Relaxed surfaces of Rb3Rh2I9 (R3m)

Miller indices refer to the conventional cell with roughly a = 7.8 Å, c = 30.3 Å. A slab's termination, or an adsorbate's site, needn't be the most stable one. Unless it was free, the lattice is the bulk crystal's, which may come from another functional.

A (0001) slab (18 I, 6 Rb and 4 Rh atoms), relaxed in r2SCAN+rVV10 with the first 10 atoms held:
28
Lattice="7.7842 0 0 -3.8921 6.7413 0 0 0 33.0648" pbc="T T F"
Rh 3.892 2.247 13.185
I 3.892 0.041 14.651
I 1.982 3.35 14.651
I 5.802 3.35 14.651
Rb 0 0 15.153
Rb 0 4.494 17.912
I 1.878 1.084 18.247
I 5.906 1.084 18.247
I 3.892 4.573 18.247
Rh 0 0 19.764
Rb 0 0 8.21
I 3.892 0.064 8.256
I 2.001 3.339 8.256
I 5.783 3.339 8.256
Rh 3.892 2.247 9.75
Rb 0 4.494 11.434
I 2.061 1.19 11.474
I 5.723 1.19 11.474
I 3.892 4.361 11.474
I 0 2.125 21.469
Rb 3.892 2.247 21.513
I -2.052 5.679 21.469
I 2.052 5.679 21.469
Rh 0 0 23.192
I 1.889 1.09 24.685
I 5.895 1.09 24.685
Rb 0 4.494 24.713
I 3.892 4.56 24.685

A (11-20) slab (27 I, 9 Rb and 6 Rh atoms), relaxed in r2SCAN+rVV10 with the first 18 atoms held:
42
Lattice="10.9286 0 0 -5.5445 12.2898 0 0 0 27.505" pbc="T T F"
I 5.694 3.845 11.738
I 3.348 0.301 11.842
I 0.576 6.446 11.771
I -0.415 0.97 11.926
I 2.922 9.99 11.874
Rh 1.558 0.703 13.752
I 7.129 0.665 13.752
I 1.988 3.317 13.752
Rb -1.837 4.102 13.752
Rb 4.019 6.743 13.752
Rb -0.344 9.706 13.752
I -4.659 10.376 13.752
Rh 3.859 11.602 13.752
I -0.415 0.97 15.579
I 2.922 9.99 15.631
I 3.348 0.301 15.663
I 0.576 6.446 15.734
I 5.694 3.845 15.767
I 0.676 6.435 7.938
I 5.672 3.68 7.984
I -3.137 7.003 7.97
I -1.837 4.179 9.795
Rh 6.647 5.391 9.8
Rh -1.174 6.81 9.787
I 4.421 6.843 9.8
I -0.768 9.462 9.795
Rb 2.438 3.851 9.969
Rb -4.477 9.957 10.03
Rb 6.638 0.696 10.119
I 7.754 7.032 11.663
I 7.754 7.032 15.842
Rb 6.638 0.696 17.386
Rb 2.438 3.851 17.536
Rb -4.477 9.957 17.475
I -1.837 4.179 17.71
Rh 6.647 5.391 17.705
Rh -1.174 6.81 17.718
I 4.421 6.843 17.705
I -0.768 9.462 17.71
I 5.672 3.68 19.521
I -3.137 7.003 19.535
I 0.676 6.435 19.567

A (10-10) slab (45 I, 15 Rb and 10 Rh atoms), relaxed in r2SCAN+rVV10 with the first 35 atoms held:
70
Lattice="7.7842 0 0 0 29.8852 0 0 0 29.3826" pbc="T T F"
Rb 0 0.012 12.444
Rb 0 6.436 12.444
I 3.892 6.772 12.366
I 3.892 13.138 12.403
Rb 0 13.64 12.444
Rh 0 18.25 12.444
Rh 0 21.633 12.444
I 3.892 0.02 12.582
I 1.827 19.944 13.499
I 5.958 19.944 13.499
I 1.982 3.176 13.588
I 5.802 3.176 13.588
I 2.014 26.695 13.607
I 5.77 26.695 13.607
I 0 16.733 14.613
Rh 3.892 1.709 14.691
Rb 3.892 9.974 14.691
Rb 3.892 16.398 14.691
I 0 23.099 14.65
Rb 3.892 23.601 14.691
Rh 3.892 28.212 14.691
I 0 9.982 14.829
I 2.065 0.02 15.746
I 5.719 0.02 15.746
I 1.91 13.138 15.835
I 5.874 13.138 15.835
I 1.878 6.772 15.854
I 5.906 6.772 15.854
I 3.892 3.176 16.897
Rb 0 3.678 16.938
Rh 0 8.288 16.938
Rh 0 11.671 16.938
Rb 0 19.936 16.938
Rb 0 26.36 16.938
I 3.892 26.695 16.86
I 3.892 9.931 8.073
Rb 0 10.129 8.236
I 1.971 6.674 9.09
I 5.813 6.674 9.09
I 1.999 13.125 9.114
I 5.785 13.125 9.114
Rh 3.892 8.206 10.155
Rh 3.892 11.639 10.184
I 0 19.939 10.33
Rb 3.892 3.843 10.505
Rb 3.892 19.995 10.497
I 2.069 9.881 11.259
I 5.715 9.881 11.259
I 1.9 16.737 11.366
I 5.884 16.737 11.366
I 1.905 23.126 11.356
I 5.879 23.126 11.356
I 3.892 19.946 17.12
I 1.84 9.969 18.013
I 5.945 9.969 18.013
I 2.016 16.809 18.041
I 5.768 16.809 18.041
I 1.992 23.173 18.025
I 5.792 23.173 18.025
Rb 3.892 6.739 18.791
Rb 3.892 13.851 18.936
I 0 6.723 19.153
I 0 13.154 19.165
Rh 3.892 18.292 19.23
Rh 3.892 21.762 19.193
I 2.095 20.017 20.295
I 5.689 20.017 20.295
Rb 0 17.011 21
I 3.892 23.335 21.295
I 3.892 16.676 21.41

A (0001) slab (27 I, 9 Rb and 6 Rh atoms), relaxed in r2SCAN+rVV10 with the first 14 atoms held:
42
Lattice="7.7842 0 0 -3.8921 6.7413 0 0 0 43.0265" pbc="T T F"
Rb 0 4.494 17.912
I 1.878 1.084 18.247
I 5.906 1.084 18.247
I 3.892 4.573 18.247
Rh 0 0 19.764
Rb 3.892 2.247 21.449
I 0 2.109 21.457
I -2.065 5.687 21.457
I 2.065 5.687 21.457
Rh 0 0 23.146
I 1.91 1.103 24.613
I 5.874 1.103 24.613
I 3.892 4.535 24.613
Rb 0 4.494 25.115
Rb 0 0 8.187
I 3.892 0.062 8.224
I 2 3.339 8.224
I 5.784 3.339 8.224
Rh 3.892 2.247 9.716
I 2.061 1.19 11.442
I 5.723 1.19 11.442
I 3.892 4.361 11.442
Rb 0 4.494 11.411
Rh 3.892 2.247 13.152
I 3.892 0.041 14.621
I 1.982 3.35 14.621
I 5.802 3.35 14.621
Rb 0 0 15.139
Rb 3.892 2.247 27.889
I 0 2.325 28.229
I -1.879 5.579 28.229
I 1.879 5.579 28.229
Rh 0 4.494 29.744
I -1.84 3.432 31.449
I 1.84 3.432 31.449
I 0 6.618 31.449
Rb 0 0 31.49
Rh 0 4.494 33.17
Rb 3.892 2.247 34.687
I 0 2.31 34.661
I -1.891 5.586 34.661
I 1.891 5.586 34.661
